Relaxed surfaces of La2Pt2InSnGe2 (Immm)

Miller indices refer to the conventional cell with roughly a = 4.5 Å, b = 9.4 Å, c = 17.4 Å. A slab's termination, or an adsorbate's site, needn't be the most stable one. Unless it was free, the lattice is the bulk crystal's, which may come from another functional.

A (001) slab with H added as an adsorbate (8 Ge, 1 H, 4 In, 8 La, 8 Pt and 4 Sn atoms), relaxed in RPBE with the first 22 atoms held:
33
Lattice="9.126 0 0 0 9.5475 0 0 0 24.4002" pbc="T T F"
La 0.07 2.266 7.151
La 0.07 7.282 7.151
Sn 2.278 0 7.765
Sn 6.928 0 7.754
In 6.962 4.774 7.918
In 2.252 4.774 7.995
Pt 6.888 2.343 9.293
Pt 6.888 7.204 9.293
Pt 2.282 2.309 9.37
Pt 2.282 7.239 9.37
Ge 4.56 3.355 9.856
Ge 4.56 6.193 9.856
La 4.544 0 10.128
Ge 0.039 3.333 10.116
Ge 0.039 6.214 10.116
La 0.044 0 10.331
La 6.8 4.774 11.569
Ge 6.805 1.441 11.784
La 2.301 4.774 11.772
Ge 6.805 8.107 11.784
Ge 2.285 1.419 12.044
Ge 2.285 8.128 12.044
Pt 4.562 2.457 12.536
Pt 4.563 7.089 12.538
Pt 9.07 2.415 12.622
Pt 9.07 7.133 12.621
In 4.62 0.001 13.917
In 8.929 9.546 14.017
Sn 0.04 4.774 14.065
Sn 4.514 4.771 14.132
La 6.732 2.55 14.766
La 6.727 6.997 14.766
H 7.886 4.772 15.538

A (001) slab with H added as an adsorbate (8 Ge, 1 H, 4 In, 8 La, 8 Pt and 4 Sn atoms), relaxed in RPBE with the first 22 atoms held:
33
Lattice="9.126 0 0 0 9.5475 0 0 0 24.4002" pbc="T T F"
La 0.07 2.266 7.151
La 0.07 7.282 7.151
Sn 2.278 0 7.765
Sn 6.928 0 7.754
In 6.962 4.774 7.918
In 2.252 4.774 7.995
Pt 6.888 2.343 9.293
Pt 6.888 7.204 9.293
Pt 2.282 2.309 9.37
Pt 2.282 7.239 9.37
Ge 4.56 3.355 9.856
Ge 4.56 6.193 9.856
La 4.544 0 10.128
Ge 0.039 3.333 10.116
Ge 0.039 6.214 10.116
La 0.044 0 10.331
La 6.8 4.774 11.569
Ge 6.805 1.441 11.784
La 2.301 4.774 11.772
Ge 6.805 8.107 11.784
Ge 2.285 1.419 12.044
Ge 2.285 8.128 12.044
Pt 4.579 2.459 12.526
Pt 4.579 7.088 12.526
Pt 9.071 2.424 12.611
Pt 9.071 7.123 12.611
In 4.57 0 13.922
In 8.968 0 13.996
Sn 9.094 4.774 14.13
H 2.537 4.774 14.249
Sn 4.433 4.774 14.179
La 6.754 2.512 14.72
La 6.754 7.035 14.72

A (001) slab with H added as an adsorbate (8 Ge, 1 H, 4 In, 8 La, 8 Pt and 4 Sn atoms), relaxed in RPBE with the first 22 atoms held:
33
Lattice="9.126 0 0 0 9.5475 0 0 0 24.4002" pbc="T T F"
La 0.07 2.266 7.151
La 0.07 7.282 7.151
Sn 2.278 0 7.765
Sn 6.928 0 7.754
In 6.962 4.774 7.918
In 2.252 4.774 7.995
Pt 6.888 2.343 9.293
Pt 6.888 7.204 9.293
Pt 2.282 2.309 9.37
Pt 2.282 7.239 9.37
Ge 4.56 3.355 9.856
Ge 4.56 6.193 9.856
La 4.544 0 10.128
Ge 0.039 3.333 10.116
Ge 0.039 6.214 10.116
La 0.044 0 10.331
La 6.8 4.774 11.569
Ge 6.805 1.441 11.784
La 2.301 4.774 11.772
Ge 6.805 8.107 11.784
Ge 2.285 1.419 12.044
Ge 2.285 8.128 12.044
Pt 4.57 2.447 12.538
Pt 4.57 7.1 12.539
Pt 9.076 2.419 12.615
Pt 9.075 7.129 12.615
In 0.001 0 13.963
In 4.459 0.002 13.961
Sn 4.619 4.772 14.129
Sn 8.979 4.775 14.148
H 7.051 9.546 14.693
La 6.76 2.405 14.772
La 6.755 7.142 14.771

A (001) slab with H added as an adsorbate (8 Ge, 1 H, 4 In, 8 La, 8 Pt and 4 Sn atoms), relaxed in RPBE with the first 22 atoms held:
33
Lattice="9.126 0 0 0 9.5475 0 0 0 24.4002" pbc="T T F"
La 0.07 2.266 7.151
La 0.07 7.282 7.151
Sn 2.278 0 7.765
Sn 6.928 0 7.754
In 6.962 4.774 7.918
In 2.252 4.774 7.995
Pt 6.888 2.343 9.293
Pt 6.888 7.204 9.293
Pt 2.282 2.309 9.37
Pt 2.282 7.239 9.37
Ge 4.56 3.355 9.856
Ge 4.56 6.193 9.856
La 4.544 0 10.128
Ge 0.039 3.333 10.116
Ge 0.039 6.214 10.116
La 0.044 0 10.331
La 6.8 4.774 11.569
Ge 6.805 1.441 11.784
La 2.301 4.774 11.772
Ge 6.805 8.107 11.784
Ge 2.285 1.419 12.044
Ge 2.285 8.128 12.044
Pt 4.563 2.462 12.533
Pt 9.098 2.425 12.61
Pt 4.56 7.099 12.62
Pt 9.089 7.109 12.613
H 3.447 6.258 13.57
In 4.617 0.043 13.967
In 9.043 9.53 14
Sn 9.057 4.767 14.153
Sn 4.642 4.638 14.26
La 6.892 2.435 14.771
La 6.857 7.054 14.781

A (001) slab with CH3 added as an adsorbate (1 C, 8 Ge, 3 H, 4 In, 8 La, 8 Pt and 4 Sn atoms), relaxed in RPBE with the first 22 atoms held:
36
Lattice="9.126 0 0 0 9.5475 0 0 0 24.4002" pbc="T T F"
La 0.07 2.266 7.151
La 0.07 7.282 7.151
Sn 2.278 0 7.765
Sn 6.928 0 7.754
In 6.962 4.774 7.918
In 2.252 4.774 7.995
Pt 6.888 2.343 9.293
Pt 6.888 7.204 9.293
Pt 2.282 2.309 9.37
Pt 2.282 7.239 9.37
Ge 4.56 3.355 9.856
Ge 4.56 6.193 9.856
La 4.544 0 10.128
Ge 0.039 3.333 10.116
Ge 0.039 6.214 10.116
La 0.044 0 10.331
La 6.8 4.774 11.569
Ge 6.805 1.441 11.784
La 2.301 4.774 11.772
Ge 6.805 8.107 11.784
Ge 2.285 1.419 12.044
Ge 2.285 8.128 12.044
Pt 4.561 2.463 12.536
Pt 4.562 7.083 12.535
Pt 9.071 2.4 12.621
Pt 9.071 7.148 12.618
In 4.563 9.545 13.913
In 8.981 0 14.04
Sn 4.562 4.775 14.137
Sn 9.082 4.776 14.052
La 6.705 2.473 14.745
La 6.714 7.069 14.748
C 8.533 4.809 16.33
H 7.458 4.788 16.612
H 9.026 3.944 16.795
H 8.989 5.707 16.772

A (001) slab with CH3 added as an adsorbate (1 C, 8 Ge, 3 H, 4 In, 8 La, 8 Pt and 4 Sn atoms), relaxed in RPBE with the first 22 atoms held:
36
Lattice="9.126 0 0 0 9.5475 0 0 0 24.4002" pbc="T T F"
La 0.07 2.266 7.151
La 0.07 7.282 7.151
Sn 2.278 0 7.765
Sn 6.928 0 7.754
In 6.962 4.774 7.918
In 2.252 4.774 7.995
Pt 6.888 2.343 9.293
Pt 6.888 7.204 9.293
Pt 2.282 2.309 9.37
Pt 2.282 7.239 9.37
Ge 4.56 3.355 9.856
Ge 4.56 6.193 9.856
La 4.544 0 10.128
Ge 0.039 3.333 10.116
Ge 0.039 6.214 10.116
La 0.044 0 10.331
La 6.8 4.774 11.569
Ge 6.805 1.441 11.784
La 2.301 4.774 11.772
Ge 6.805 8.107 11.784
Ge 2.285 1.419 12.044
Ge 2.285 8.128 12.044
Pt 4.576 2.475 12.519
Pt 4.576 7.071 12.518
Pt 9.052 2.43 12.634
Pt 9.05 7.121 12.637
In 0.403 0.003 13.949
In 4.233 0 13.918
Sn 4.712 4.77 14.159
Sn 8.898 4.775 14.197
La 6.773 2.204 14.806
La 6.762 7.342 14.826
C 7.164 9.437 16.548
H 8.016 8.794 16.861
H 6.244 9.01 17.011
H 7.347 0.806 17.151

A (001) slab (8 Ge, 4 In, 8 La, 8 Pt and 4 Sn atoms), relaxed in RPBE with the first 22 atoms held:
32
Lattice="9.126 0 0 0 9.5475 0 0 0 24.4002" pbc="T T F"
La 0.07 2.266 7.151
La 0.07 7.282 7.151
Sn 2.278 0 7.765
Sn 6.928 0 7.754
In 6.962 4.774 7.918
In 2.252 4.774 7.995
Pt 6.888 2.343 9.293
Pt 6.888 7.204 9.293
Pt 2.282 2.309 9.37
Pt 2.282 7.239 9.37
Ge 4.56 3.355 9.856
Ge 4.56 6.193 9.856
La 4.544 0 10.128
Ge 0.039 3.333 10.116
Ge 0.039 6.214 10.116
La 0.044 0 10.331
La 6.8 4.774 11.569
Ge 6.805 1.441 11.784
La 2.301 4.774 11.772
Ge 6.805 8.107 11.784
Ge 2.285 1.419 12.044
Ge 2.285 8.128 12.044
Pt 4.563 2.463 12.527
Pt 4.563 7.085 12.527
Pt 9.083 2.428 12.606
Pt 9.083 7.12 12.606
In 4.599 0 13.898
In 9.019 0 13.968
Sn 4.581 4.774 14.131
Sn 9.043 4.774 14.136
La 6.784 2.503 14.752
La 6.784 7.044 14.752
